Relaxed structures from a DFT study of these cases:
- a top Hf atom (originally bonded to already come out onto the surface, 6.3 Å from its site, and has 6 F) on fluorinated monoclinic HfO2(-111), with 18.3 F per nm²
- a top Hf atom (originally bonded to already come out onto the surface, 6.3 Å from its site, and has 6 F) carrying 3 NMe2 (the surface has 3 F fewer) on fluorinated monoclinic HfO2(-111), with 18.3 F per nm²
- a top Hf atom (originally bonded to already come out onto the surface, 6.3 Å from its site, and has 6 F) carrying 4 NMe2 (the surface has 4 F fewer) on fluorinated monoclinic HfO2(-111), with 18.3 F per nm²

They can include metastable forms and reference structures, such as a clean host or a free molecule. Learned potentials proposed many of the starting structures, and made any amorphous part.

A slab (C8F44H24Hf36N4O48), relaxed in r2SCAN+rVV10 with the first 48 atoms held:
164
Lattice="11.8704 0 0 -4.9449 11.0328 0 0 0 30" pbc="T T F"
F 9.338 1.95 6.002
F 3.736 5.632 6
F -1.868 9.308 6
F 6.496 1.331 6.55
F 0.893 5.012 6.549
F 7.156 8.689 6.55
F 2.478 2.904 6.79
F 8.741 6.584 6.793
F 3.136 10.257 6.793
F -0.059 2.375 6.91
F 6.208 6.051 6.912
F 0.603 9.726 6.913
F 7.902 3.656 7.112
F 2.297 7.333 7.113
F -3.308 11.009 7.113
F 10.588 0.273 7.436
F 4.982 3.952 7.436
F -0.624 7.63 7.437
O 4.238 0.622 7.831
Hf 9.644 2.478 7.787
O -1.368 4.301 7.831
Hf 4.039 6.155 7.787
O 4.898 7.978 7.832
Hf -1.566 9.832 7.787
Hf 6.326 0.195 8.047
Hf 0.721 3.875 8.045
Hf 6.986 7.552 8.046
Hf 3.796 2.488 8.232
Hf -1.809 6.166 8.234
Hf 4.457 9.844 8.233
F 8.348 0.873 8.5
F 2.743 4.551 8.499
F -2.862 8.229 8.502
Hf 0.484 0.349 8.714
Hf 6.749 4.027 8.713
Hf 1.143 7.705 8.713
F 1.806 2.053 8.871
O 5.873 2.157 8.941
F 8.072 5.729 8.873
O 0.267 5.835 8.941
F 2.467 9.407 8.875
O 6.533 9.512 8.942
O -0.677 2.062 9.205
O 5.588 5.74 9.205
O -0.017 9.419 9.206
O 8.494 3.226 9.455
O 2.889 6.904 9.455
O -2.716 10.583 9.456
O 3.793 2.896 10.179
O -1.815 6.58 10.172
O 4.477 10.283 10.177
O 6.599 0.194 10.472
O 0.97 3.806 10.461
O 7.282 7.571 10.525
O 0.229 0.264 10.815
O 6.487 3.932 10.808
O 0.853 7.638 10.805
Hf 5.512 1.959 11.048
Hf -0.1 5.64 11.077
Hf 6.134 9.339 11.14
Hf -0.294 2.293 11.244
O 4.882 7.759 11.237
O 4.2 0.434 11.285
O -1.387 4.073 11.328
Hf 5.968 5.992 11.291
Hf 0.372 9.677 11.312
Hf 8.532 3.489 11.52
O 4.049 5.345 11.529
Hf 2.906 7.127 11.5
Hf -2.668 10.834 11.513
O 9.636 1.695 11.571
O -1.582 9.047 11.567
Hf -2.86 7.471 11.749
Hf 8.393 0.091 11.76
Hf 2.73 3.827 11.753
O 7.994 5.543 12.034
O 2.41 9.218 11.987
O 1.756 1.832 12.105
O 1.657 5.58 12.104
O 7.217 1.881 12.308
O -3.967 9.301 12.393
O 4.526 2.907 12.624
O -1.175 6.504 12.623
O 5.099 10.194 12.666
F -0.232 2.481 13.343
O 5.905 6.156 13.417
O 0.443 10.033 13.376
O 3.387 7.437 13.519
O 8.668 3.65 13.61
O -2.283 10.979 13.674
O 2.445 3.658 13.891
O -3.223 7.302 13.882
F 0.801 7.5 14.007
O 3.074 11.012 13.957
Hf 7.697 5.365 14.135
Hf 2.168 9.079 14.061
Hf 1.468 1.664 14.192
F 0.122 4.991 14.261
Hf 7.716 2.046 14.466
Hf 4.531 3.256 14.521
F 6.199 8.669 14.546
O 0.224 0.078 14.563
F 5.606 1.333 14.623
Hf -1.099 6.779 14.577
Hf -3.524 9.313 14.594
F 9.756 1.642 14.717
O 6.451 3.728 14.694
Hf 5.173 10.663 14.808
Hf 4.714 6.912 14.941
O -1.47 8.714 15.003
Hf -0.662 10.584 15.128
O 3.992 5.046 15.277
F 3.889 9.028 15.288
F 3.33 1.78 15.353
F -2.434 5.459 15.382
Hf 1.799 5.04 15.486
F 0.945 2.914 15.713
F 1.128 9.541 15.744
F 6.722 6.128 15.811
F 2.593 6.928 15.833
F -2.641 10.61 16.031
F 0.15 6.288 16.197
F 7.647 1.849 16.363
F 7.875 8.437 16.353
H -0.459 1.32 16.722
F 5.146 7.58 16.817
N 5.011 10.798 16.816
F 4.675 0.196 16.883
H 9.069 4.074 17.307
F 2.064 4.531 17.272
C 10.736 0.84 17.428
H 3.504 9.446 17.434
H 7.317 4.294 17.477
H 10.069 1.616 17.826
C 4.15 10.22 17.836
C 8.281 4.474 17.961
Hf 6.95 7.188 18.01
H -2.703 9.272 18.156
H 11.342 0.446 18.253
H -1.282 5.728 18.305
N 8.481 5.881 18.251
H 3.516 11.003 18.271
H 3.768 7.009 18.47
H 4.751 9.783 18.644
H 8.292 3.868 18.879
C -2.12 6.092 18.916
H -3.496 10.602 18.995
H -1.955 7.15 19.12
C -3.243 9.534 19.065
N 5.599 6.249 19.21
N 7.444 8.709 19.249
H 3.651 5.429 19.253
C 4.155 6.403 19.287
H -2.076 5.553 19.875
H -2.553 9.421 19.914
H 3.861 6.884 20.232
H 5.594 4.416 20.275
H 7.125 5.317 20.332
C 6.04 5.42 20.323
C 6.796 9.042 20.505
H 6.496 10.1 20.528
H 5.906 8.431 20.654
H 5.736 5.862 21.283
H 7.472 8.882 21.357

A slab (C8F44H24Hf36N4O48), relaxed in r2SCAN+rVV10 with the first 48 atoms held:
164
Lattice="11.8704 0 0 -4.9449 11.0328 0 0 0 30" pbc="T T F"
F 9.338 1.95 6.002
F 3.736 5.632 6
F -1.868 9.308 6
F 6.496 1.331 6.55
F 0.893 5.012 6.549
F 7.156 8.689 6.55
F 2.478 2.904 6.79
F 8.741 6.584 6.793
F 3.136 10.257 6.793
F -0.059 2.375 6.91
F 6.208 6.051 6.912
F 0.603 9.726 6.913
F 7.902 3.656 7.112
F 2.297 7.333 7.113
F -3.308 11.009 7.113
F 10.588 0.273 7.436
F 4.982 3.952 7.436
F -0.624 7.63 7.437
O 4.238 0.622 7.831
Hf 9.644 2.478 7.787
O -1.368 4.301 7.831
Hf 4.039 6.155 7.787
O 4.898 7.978 7.832
Hf -1.566 9.832 7.787
Hf 6.326 0.195 8.047
Hf 0.721 3.875 8.045
Hf 6.986 7.552 8.046
Hf 3.796 2.488 8.232
Hf -1.809 6.166 8.234
Hf 4.457 9.844 8.233
F 8.348 0.873 8.5
F 2.743 4.551 8.499
F -2.862 8.229 8.502
Hf 0.484 0.349 8.714
Hf 6.749 4.027 8.713
Hf 1.143 7.705 8.713
F 1.806 2.053 8.871
O 5.873 2.157 8.941
F 8.072 5.729 8.873
O 0.267 5.835 8.941
F 2.467 9.407 8.875
O 6.533 9.512 8.942
O -0.677 2.062 9.205
O 5.588 5.74 9.205
O -0.017 9.419 9.206
O 8.494 3.226 9.455
O 2.889 6.904 9.455
O -2.716 10.583 9.456
O 3.789 2.896 10.193
O -1.792 6.581 10.171
O 4.475 10.295 10.173
O 6.588 0.197 10.497
O 1.004 3.84 10.499
O 7.272 7.575 10.495
O 0.226 0.269 10.801
O 6.479 3.938 10.814
O 0.872 7.621 10.814
Hf 5.474 1.995 11.121
Hf -0.074 5.64 11.107
Hf 6.114 9.346 11.125
Hf -0.27 2.308 11.24
O 4.862 7.771 11.22
O 4.198 0.415 11.313
O -1.373 4.089 11.311
Hf 5.976 5.997 11.274
Hf 0.391 9.673 11.284
Hf 8.543 3.496 11.511
O 4.047 5.343 11.541
Hf 2.918 7.117 11.502
Hf -2.671 10.847 11.487
O 9.656 1.704 11.565
O -1.583 9.054 11.562
Hf -2.849 7.462 11.702
Hf 8.395 0.119 11.757
Hf 2.781 3.785 11.83
O 8.016 5.545 11.989
O 2.448 9.215 11.991
O 1.759 1.82 12.089
O 7.238 1.903 12.288
O 1.655 5.573 12.264
O -3.974 9.305 12.332
O -1.165 6.54 12.632
O 4.459 2.822 12.718
O 5.118 10.223 12.675
F -0.236 2.518 13.328
O 5.969 6.314 13.329
O 0.468 9.959 13.34
O 3.334 7.388 13.54
O 8.707 3.676 13.596
O -3.244 7.313 13.846
O -2.339 10.913 13.754
O 8.017 0.018 13.936
O 2.379 3.674 13.985
F 0.838 7.461 14.027
Hf 7.672 5.366 14.092
Hf 2.218 9.105 14.063
Hf 1.441 1.719 14.239
F -0.016 5.022 14.345
Hf 7.697 2.105 14.441
Hf -3.542 9.296 14.439
O 6.415 3.77 14.475
F 6.26 8.7 14.472
O 0.271 0.054 14.624
Hf -1.197 6.834 14.605
F 5.664 1.293 14.687
F 9.759 1.701 14.697
Hf 4.478 3.361 14.798
Hf 5.207 10.767 14.805
Hf 4.864 7.052 14.913
Hf 1.87 5.571 14.959
O -1.548 8.81 14.973
Hf -0.609 10.648 14.972
O 4.003 5.281 15.071
F 4.015 9.087 15.162
F 3.307 1.602 15.257
F 9.345 5.523 15.426
F 6.668 6.146 15.702
F 1.178 9.734 15.718
F 0.796 2.419 15.884
F 2.667 7.259 15.874
F 0.1 6.612 16.132
F 7.682 2.094 16.345
F -3.983 8.912 16.363
F 1.863 4.68 16.598
F 4.804 3.092 16.659
F 5.325 7.768 16.79
F -0.977 10.709 16.838
N 4.829 10.85 16.797
H 11.158 1.441 16.877
H 3.383 9.371 17.286
C 10.382 0.967 17.476
H 1.209 0.05 17.747
H 9.618 1.719 17.703
H 8.269 4.45 17.668
C 3.84 10.267 17.695
H -1.736 5.926 17.877
H 3.052 11.001 17.905
H 6.651 4.958 18.144
N 8.138 6.456 18.31
Hf 6.887 8.036 18.256
H 10.84 0.645 18.416
C 7.711 5.071 18.384
H -1.968 7.608 18.389
H 4.743 5.976 18.502
C -2.305 6.58 18.55
H 4.305 9.995 18.65
C -3.448 10.824 18.767
H -2.354 10.835 18.819
N -3.975 9.531 19.139
H 3.462 6.958 19.215
H 1.121 0.584 19.429
H 7.877 4.643 19.383
C 4.479 6.571 19.38
H -2.033 6.29 19.576
N 5.424 7.652 19.608
H 4.441 5.884 20.235
C -3.515 9.127 20.461
H -2.418 9.101 20.506
H 7.99 8.125 20.719
H 4.028 8.768 20.729
C 5.062 8.399 20.794
H 5.715 9.262 20.926
H -3.87 9.813 21.242
H 5.123 7.778 21.7

A slab (C8F44H24Hf36N4O48), relaxed in r2SCAN+rVV10 with the first 48 atoms held:
164
Lattice="11.8704 0 0 -4.9449 11.0328 0 0 0 30" pbc="T T F"
F 9.338 1.95 6.002
F 3.736 5.632 6
F -1.868 9.308 6
F 6.496 1.331 6.55
F 0.893 5.012 6.549
F 7.156 8.689 6.55
F 2.478 2.904 6.79
F 8.741 6.584 6.793
F 3.136 10.257 6.793
F -0.059 2.375 6.91
F 6.208 6.051 6.912
F 0.603 9.726 6.913
F 7.902 3.656 7.112
F 2.297 7.333 7.113
F -3.308 11.009 7.113
F 10.588 0.273 7.436
F 4.982 3.952 7.436
F -0.624 7.63 7.437
O 4.238 0.622 7.831
Hf 9.644 2.478 7.787
O -1.368 4.301 7.831
Hf 4.039 6.155 7.787
O 4.898 7.978 7.832
Hf -1.566 9.832 7.787
Hf 6.326 0.195 8.047
Hf 0.721 3.875 8.045
Hf 6.986 7.552 8.046
Hf 3.796 2.488 8.232
Hf -1.809 6.166 8.234
Hf 4.457 9.844 8.233
F 8.348 0.873 8.5
F 2.743 4.551 8.499
F -2.862 8.229 8.502
Hf 0.484 0.349 8.714
Hf 6.749 4.027 8.713
Hf 1.143 7.705 8.713
F 1.806 2.053 8.871
O 5.873 2.157 8.941
F 8.072 5.729 8.873
O 0.267 5.835 8.941
F 2.467 9.407 8.875
O 6.533 9.512 8.942
O -0.677 2.062 9.205
O 5.588 5.74 9.205
O -0.017 9.419 9.206
O 8.494 3.226 9.455
O 2.889 6.904 9.455
O -2.716 10.583 9.456
O 3.793 2.896 10.179
O -1.815 6.58 10.172
O 4.477 10.283 10.177
O 6.599 0.194 10.472
O 0.97 3.806 10.461
O 7.282 7.571 10.525
O 0.229 0.264 10.815
O 6.487 3.932 10.808
O 0.853 7.638 10.805
Hf 5.511 1.959 11.048
Hf -0.1 5.64 11.077
Hf 6.135 9.339 11.139
Hf -0.294 2.293 11.244
O 4.882 7.759 11.237
O 4.2 0.434 11.285
O -1.387 4.073 11.328
Hf 5.968 5.992 11.291
Hf 0.372 9.677 11.312
Hf 8.532 3.489 11.52
O 4.049 5.345 11.53
Hf 2.905 7.127 11.499
Hf -2.668 10.834 11.513
O 9.637 1.695 11.571
O -1.582 9.047 11.567
Hf -2.86 7.471 11.749
Hf 8.393 0.091 11.76
Hf 2.73 3.827 11.753
O 7.994 5.543 12.035
O 2.41 9.218 11.987
O 1.757 1.832 12.105
O 1.657 5.58 12.104
O 7.217 1.881 12.308
O -3.967 9.301 12.393
O 4.527 2.907 12.624
O -1.176 6.504 12.622
O 5.099 10.194 12.666
F -0.231 2.481 13.342
O 5.905 6.157 13.418
O 0.443 10.034 13.376
O 3.387 7.437 13.519
O 8.668 3.65 13.61
O -2.282 10.979 13.674
O 2.445 3.658 13.891
O -3.223 7.302 13.882
F 0.801 7.501 14.006
O 3.074 11.012 13.957
Hf 7.697 5.365 14.135
Hf 2.168 9.079 14.061
Hf 1.468 1.664 14.192
F 0.122 4.991 14.261
Hf 7.716 2.046 14.466
Hf 4.532 3.257 14.521
F 6.199 8.67 14.546
O 0.224 0.078 14.562
F 5.607 1.333 14.624
Hf -1.099 6.78 14.577
Hf -3.524 9.313 14.593
F 9.756 1.641 14.715
O 6.452 3.729 14.694
Hf 5.173 10.663 14.807
Hf 4.713 6.913 14.941
O -1.47 8.715 15.003
Hf -0.662 10.584 15.128
O 3.992 5.046 15.277
F 3.889 9.028 15.288
F 3.331 1.78 15.352
F -2.434 5.458 15.382
Hf 1.798 5.039 15.486
F 0.945 2.913 15.713
F 1.127 9.541 15.744
F 6.724 6.129 15.812
F 2.592 6.928 15.832
F -2.642 10.611 16.031
F 0.15 6.288 16.197
F 7.647 1.848 16.363
F 7.875 8.437 16.352
H -0.457 1.323 16.722
F 5.146 7.579 16.816
N 5.014 10.8 16.816
F 4.675 0.196 16.883
H 9.065 4.069 17.304
F 2.063 4.532 17.273
C 10.739 0.841 17.429
H 3.506 9.449 17.434
H 7.313 4.292 17.481
H 10.073 1.617 17.829
C 4.154 10.222 17.836
C 8.279 4.471 17.96
Hf 6.951 7.185 18.008
N 8.481 5.878 18.248
H -2.7 9.268 18.156
H 11.347 0.446 18.251
H -1.281 5.722 18.297
H 3.522 11.004 18.274
H 3.767 7.004 18.468
H 4.756 9.781 18.641
H 8.292 3.866 18.879
C -2.117 6.089 18.909
H -3.493 10.599 18.994
H -1.95 7.147 19.111
C -3.241 9.531 19.064
H 3.653 5.422 19.248
N 5.599 6.245 19.207
N 7.446 8.705 19.247
C 4.156 6.397 19.283
H -2.071 5.552 19.87
H -2.552 9.417 19.913
H 3.86 6.875 20.23
H 5.592 4.412 20.271
H 7.125 5.31 20.327
C 6.041 5.415 20.319
C 6.798 9.037 20.503
H 6.502 10.096 20.529
H 5.905 8.429 20.65
H 5.738 5.857 21.28
H 7.473 8.872 21.356
